Relaxed surfaces of MnAl9Co10 (I4/m)

Miller indices refer to the conventional cell with roughly a = 9.0 Å, c = 5.7 Å. A slab's termination, or an adsorbate's site, needn't be the most stable one. Unless it was free, the lattice is the bulk crystal's, which may come from another functional.

A (210) slab (36 Al, 40 Co and 4 Mn atoms), relaxed in RPBE:
80
Lattice="5.7604 0 0 0 20.3313 0 0 0 20.4162" pbc="T T F"
Al 0 2.04 7.118
Al 2.88 2.014 7.084
Al 0 6.077 7.109
Al 2.88 6.106 7.079
Al 0 10.179 7.053
Mn 2.88 10.197 7.114
Al 0 14.269 7.084
Al 2.88 14.257 7.096
Al 0 18.291 7.074
Al 2.88 18.305 7.078
Co 1.434 -0.002 7.223
Co 4.326 -0.002 7.223
Co 1.461 4.06 7.217
Co 4.299 4.06 7.217
Co 1.433 8.126 7.234
Co 4.327 8.126 7.234
Co 1.44 12.228 7.226
Co 4.32 12.228 7.226
Co 1.45 16.279 7.234
Co 4.31 16.279 7.234
Mn 0 4.064 9.14
Co 1.435 2.036 9.215
Co 4.325 2.036 9.215
Al 2.88 4.061 9.194
Co 1.438 6.087 9.208
Co 4.322 6.087 9.208
Al 0 8.129 9.198
Al 2.88 8.141 9.179
Co 1.439 10.17 9.179
Co 4.321 10.17 9.179
Al 0 12.207 9.201
Al 2.88 12.199 9.191
Co 1.436 14.237 9.21
Co 4.324 14.237 9.21
Al 0 16.273 9.187
Al 2.88 16.284 9.205
Co 1.448 18.299 9.213
Co 4.312 18.299 9.213
Al 0 20.325 9.186
Al 2.88 20.312 9.193
Al 2.88 2.039 11.23
Al 0 2.053 11.223
Co 1.432 4.065 11.203
Co 4.328 4.065 11.203
Al 0 6.08 11.211
Al 2.88 6.091 11.229
Co 1.444 8.127 11.207
Co 4.316 8.127 11.207
Al 0 10.165 11.225
Al 2.88 10.157 11.216
Co 1.441 12.195 11.237
Co 4.319 12.195 11.237
Al 0 14.224 11.237
Al 2.88 14.235 11.219
Co 1.442 16.277 11.208
Co 4.318 16.277 11.208
Al 0 18.304 11.222
Co 1.445 20.328 11.201
Co 4.315 20.328 11.201
Mn 2.88 18.3 11.276
Co 1.446 2.035 13.193
Co 4.314 2.035 13.193
Co 1.43 6.086 13.182
Co 4.33 6.086 13.182
Co 1.44 10.137 13.19
Co 4.32 10.137 13.19
Co 1.447 14.239 13.182
Co 4.313 14.239 13.182
Co 1.419 18.304 13.199
Co 4.341 18.304 13.199
Al 0 0.019 13.332
Al 0 4.059 13.338
Al 2.88 4.073 13.343
Al 0 8.107 13.32
Al 2.88 8.095 13.332
Mn 0 12.168 13.303
Al 0 16.258 13.337
Al 2.88 16.288 13.307
Al 2.88 20.325 13.298
Al 2.88 12.185 13.364

A (210) slab with H added as an adsorbate (36 Al, 40 Co, 1 H and 4 Mn atoms, net moment 0.1 μB), relaxed in RPBE with the first 40 atoms held:
81
Lattice="5.7604 0 0 0 20.3313 0 0 0 20.4162" pbc="T T F"
Al 2.88 2.014 5.834
Al 2.88 6.106 5.829
Al 0 10.179 5.803
Al 0 14.269 5.834
Al 2.88 14.257 5.846
Al 0 18.291 5.824
Al 2.88 18.305 5.828
Al 0 2.04 5.868
Al 0 6.077 5.859
Mn 2.88 10.197 5.864
Co 1.434 -0.002 5.973
Co 4.326 -0.002 5.973
Co 1.461 4.06 5.967
Co 4.299 4.06 5.967
Co 1.433 8.126 5.984
Co 4.327 8.126 5.984
Co 1.44 12.228 5.976
Co 4.32 12.228 5.976
Co 1.45 16.279 5.984
Co 4.31 16.279 5.984
Mn 0 4.064 7.89
Al 2.88 4.061 7.944
Al 0 8.129 7.948
Al 2.88 8.141 7.929
Co 1.439 10.17 7.929
Co 4.321 10.17 7.929
Al 2.88 12.199 7.941
Al 0 16.273 7.937
Al 0 20.325 7.936
Al 2.88 20.312 7.943
Co 1.435 2.036 7.965
Co 4.325 2.036 7.965
Co 1.438 6.087 7.958
Co 4.322 6.087 7.958
Al 0 12.207 7.951
Co 1.436 14.237 7.96
Co 4.324 14.237 7.96
Al 2.88 16.284 7.955
Co 1.448 18.299 7.963
Co 4.312 18.299 7.963
Al 2.88 2.037 9.979
Al 0 2.052 9.972
Co 1.433 4.063 9.953
Co 4.327 4.063 9.953
Al 0 6.075 9.959
Al 2.88 6.092 9.975
Co 1.441 8.128 9.959
Co 4.319 8.128 9.959
Al 0 10.166 9.973
Al 2.88 10.16 9.978
Co 1.44 12.196 9.988
Co 4.321 12.196 9.988
Al 0 14.226 9.991
Al 2.88 14.238 9.961
Co 1.442 16.28 9.955
Co 4.318 16.28 9.955
Al 0 18.305 9.971
Mn 2.88 18.302 10.027
Co 1.445 20.329 9.95
Co 4.316 20.329 9.95
Co 1.445 2.031 11.942
Co 4.315 2.031 11.942
Co 1.439 6.072 11.928
Co 4.321 6.072 11.928
Co 1.463 14.251 11.927
Co 4.297 14.251 11.927
Co 1.415 18.308 11.949
Co 4.345 18.308 11.949
Co 1.42 10.125 11.979
Co 4.341 10.125 11.979
Al 2.88 20.323 12.048
Al 0 0.02 12.084
Al 0 4.055 12.09
Al 2.88 4.061 12.094
Al 0 8.066 12.054
Al 2.88 8.09 12.087
Mn 0 12.211 12.078
Al 2.88 12.173 12.111
Al 0 16.26 12.088
Al 2.88 16.305 12.057
H -0.001 10.504 12.885

A (210) slab with H added as an adsorbate (36 Al, 40 Co, 1 H and 4 Mn atoms, net moment 1.4 μB), relaxed in RPBE with the first 40 atoms held:
81
Lattice="5.7604 0 0 0 20.3313 0 0 0 20.4162" pbc="T T F"
Al 2.88 2.014 5.834
Al 2.88 6.106 5.829
Al 0 10.179 5.803
Al 0 14.269 5.834
Al 2.88 14.257 5.846
Al 0 18.291 5.824
Al 2.88 18.305 5.828
Al 0 2.04 5.868
Al 0 6.077 5.859
Mn 2.88 10.197 5.864
Co 1.434 -0.002 5.973
Co 4.326 -0.002 5.973
Co 1.461 4.06 5.967
Co 4.299 4.06 5.967
Co 1.433 8.126 5.984
Co 4.327 8.126 5.984
Co 1.44 12.228 5.976
Co 4.32 12.228 5.976
Co 1.45 16.279 5.984
Co 4.31 16.279 5.984
Mn 0 4.064 7.89
Al 2.88 4.061 7.944
Al 0 8.129 7.948
Al 2.88 8.141 7.929
Co 1.439 10.17 7.929
Co 4.321 10.17 7.929
Al 2.88 12.199 7.941
Al 0 16.273 7.937
Al 0 20.325 7.936
Al 2.88 20.312 7.943
Co 1.435 2.036 7.965
Co 4.325 2.036 7.965
Co 1.438 6.087 7.958
Co 4.322 6.087 7.958
Al 0 12.207 7.951
Co 1.436 14.237 7.96
Co 4.324 14.237 7.96
Al 2.88 16.284 7.955
Co 1.448 18.299 7.963
Co 4.312 18.299 7.963
Al 0 18.302 9.937
Al 2.88 2.037 9.975
Al 0 2.06 9.971
Co 1.434 4.068 9.952
Co 4.327 4.068 9.952
Al 0 6.081 9.96
Al 2.88 6.093 9.98
Co 1.444 8.127 9.957
Co 4.316 8.127 9.957
Al 0 10.165 9.974
Al 2.88 10.156 9.966
Co 1.441 12.191 9.985
Co 4.319 12.191 9.985
Al 0 14.217 9.99
Al 2.88 14.234 9.963
Co 1.443 16.276 9.964
Co 4.317 16.276 9.964
Mn 2.88 18.301 10.041
Co 1.443 20.328 9.961
Co 4.318 20.328 9.961
Co 1.46 2.038 11.937
Co 4.3 2.038 11.937
Co 1.427 6.088 11.932
Co 4.333 6.088 11.932
Co 1.437 10.136 11.939
Co 4.323 10.136 11.939
Co 1.468 14.235 11.93
Co 4.292 14.235 11.93
Co 1.34 18.301 11.941
Co 4.421 18.301 11.941
Al 0 0.073 12.078
Al 0 4.054 12.088
Al 2.88 4.081 12.093
Al 0 8.109 12.073
Al 2.88 8.097 12.085
Mn 0 12.178 12.053
Al 2.88 12.174 12.114
Al 0 16.206 12.074
Al 2.88 16.321 12.068
Al 2.88 20.298 12.065
H 0 18.579 12.981

A (210) slab with H added as an adsorbate (36 Al, 40 Co, 1 H and 4 Mn atoms, net moment 0.3 μB), relaxed in RPBE with the first 40 atoms held:
81
Lattice="5.7604 0 0 0 20.3313 0 0 0 20.4162" pbc="T T F"
Al 2.88 2.014 5.834
Al 2.88 6.106 5.829
Al 0 10.179 5.803
Al 0 14.269 5.834
Al 2.88 14.257 5.846
Al 0 18.291 5.824
Al 2.88 18.305 5.828
Al 0 2.04 5.868
Al 0 6.077 5.859
Mn 2.88 10.197 5.864
Co 1.434 -0.002 5.973
Co 4.326 -0.002 5.973
Co 1.461 4.06 5.967
Co 4.299 4.06 5.967
Co 1.433 8.126 5.984
Co 4.327 8.126 5.984
Co 1.44 12.228 5.976
Co 4.32 12.228 5.976
Co 1.45 16.279 5.984
Co 4.31 16.279 5.984
Mn 0 4.064 7.89
Al 2.88 4.061 7.944
Al 0 8.129 7.948
Al 2.88 8.141 7.929
Co 1.439 10.17 7.929
Co 4.321 10.17 7.929
Al 2.88 12.199 7.941
Al 0 16.273 7.937
Al 0 20.325 7.936
Al 2.88 20.312 7.943
Co 1.435 2.036 7.965
Co 4.325 2.036 7.965
Co 1.438 6.087 7.958
Co 4.322 6.087 7.958
Al 0 12.207 7.951
Co 1.436 14.237 7.96
Co 4.324 14.237 7.96
Al 2.88 16.284 7.955
Co 1.448 18.299 7.963
Co 4.312 18.299 7.963
Al 2.88 10.161 9.943
Co 1.445 -0.001 9.95
Co 4.315 -0.001 9.95
Al 2.88 2.04 9.979
Al 0 2.052 9.973
Co 1.431 4.063 9.952
Co 4.329 4.063 9.952
Al 0 6.084 9.956
Al 2.88 6.086 9.978
Co 1.448 8.128 9.964
Co 4.313 8.128 9.964
Al 0 10.163 9.995
Co 1.441 12.193 9.987
Co 4.32 12.193 9.987
Al 0 14.225 9.982
Al 2.88 14.241 9.971
Co 1.442 16.283 9.958
Co 4.319 16.283 9.958
Al 0 18.307 9.972
Mn 2.88 18.303 10.026
Co 1.449 2.038 11.942
Co 4.311 2.038 11.942
Co 1.415 6.088 11.925
Co 4.346 6.088 11.925
Co 1.434 14.256 11.927
Co 4.326 14.256 11.927
Co 1.42 18.312 11.95
Co 4.341 18.312 11.95
Al 2.88 -0.002 12.048
Co 1.511 10.148 11.95
Co 4.249 10.148 11.95
Al 0 0.026 12.083
Al 0 4.056 12.089
Al 2.88 4.084 12.09
Al 0 8.137 12.091
Al 2.88 8.052 12.083
Mn 0 12.186 12.061
Al 2.88 12.245 12.093
Al 0 16.273 12.091
Al 2.88 16.291 12.057
H 2.88 9.851 12.933

A (210) slab with N added as an adsorbate (36 Al, 40 Co, 4 Mn and 1 N atoms, net moment 0.1 μB), relaxed in RPBE with the first 40 atoms held:
81
Lattice="5.7604 0 0 0 20.3313 0 0 0 20.4162" pbc="T T F"
Al 2.88 2.014 5.834
Al 2.88 6.106 5.829
Al 0 10.179 5.803
Al 0 14.269 5.834
Al 2.88 14.257 5.846
Al 0 18.291 5.824
Al 2.88 18.305 5.828
Al 0 2.04 5.868
Al 0 6.077 5.859
Mn 2.88 10.197 5.864
Co 1.434 -0.002 5.973
Co 4.326 -0.002 5.973
Co 1.461 4.06 5.967
Co 4.299 4.06 5.967
Co 1.433 8.126 5.984
Co 4.327 8.126 5.984
Co 1.44 12.228 5.976
Co 4.32 12.228 5.976
Co 1.45 16.279 5.984
Co 4.31 16.279 5.984
Mn 0 4.064 7.89
Al 2.88 4.061 7.944
Al 0 8.129 7.948
Al 2.88 8.141 7.929
Co 1.439 10.17 7.929
Co 4.321 10.17 7.929
Al 2.88 12.199 7.941
Al 0 16.273 7.937
Al 0 20.325 7.936
Al 2.88 20.312 7.943
Co 1.435 2.036 7.965
Co 4.325 2.036 7.965
Co 1.438 6.087 7.958
Co 4.322 6.087 7.958
Al 0 12.207 7.951
Co 1.436 14.237 7.96
Co 4.324 14.237 7.96
Al 2.88 16.284 7.955
Co 1.448 18.299 7.963
Co 4.312 18.299 7.963
Al 0 10.159 9.946
Co 1.444 20.327 9.95
Co 4.316 20.327 9.95
Al 0 2.049 9.969
Al 2.88 2.033 9.979
Co 1.434 4.058 9.953
Co 4.327 4.058 9.953
Al 0 6.069 9.959
Al 2.88 6.089 9.968
Co 1.449 8.142 9.981
Co 4.312 8.142 9.981
Al 2.88 10.173 9.968
Co 1.422 12.195 9.996
Co 4.339 12.195 9.996
Al 0 14.238 9.976
Al 2.88 14.243 9.97
Co 1.442 16.285 9.959
Co 4.318 16.285 9.959
Al 0 18.306 9.97
Mn 2.88 18.305 10.023
Co 1.438 2.017 11.939
Co 4.322 2.017 11.939
Co 1.457 6.043 11.926
Co 4.303 6.043 11.926
Co 1.422 14.235 11.927
Co 4.338 14.235 11.927
Co 1.424 18.303 11.945
Co 4.336 18.303 11.945
Co 1.368 10.113 12.012
Co 4.393 10.113 12.012
Al 2.88 20.321 12.049
Al 0 0.006 12.087
Al 0 4.042 12.09
Al 2.88 4.029 12.099
Al 0 7.97 12.056
Al 2.88 8.064 12.114
Al 2.88 12.218 12.051
Mn 0 12.267 12.086
Al 0 16.275 12.092
Al 2.88 16.286 12.056
N 0 10.769 13.004
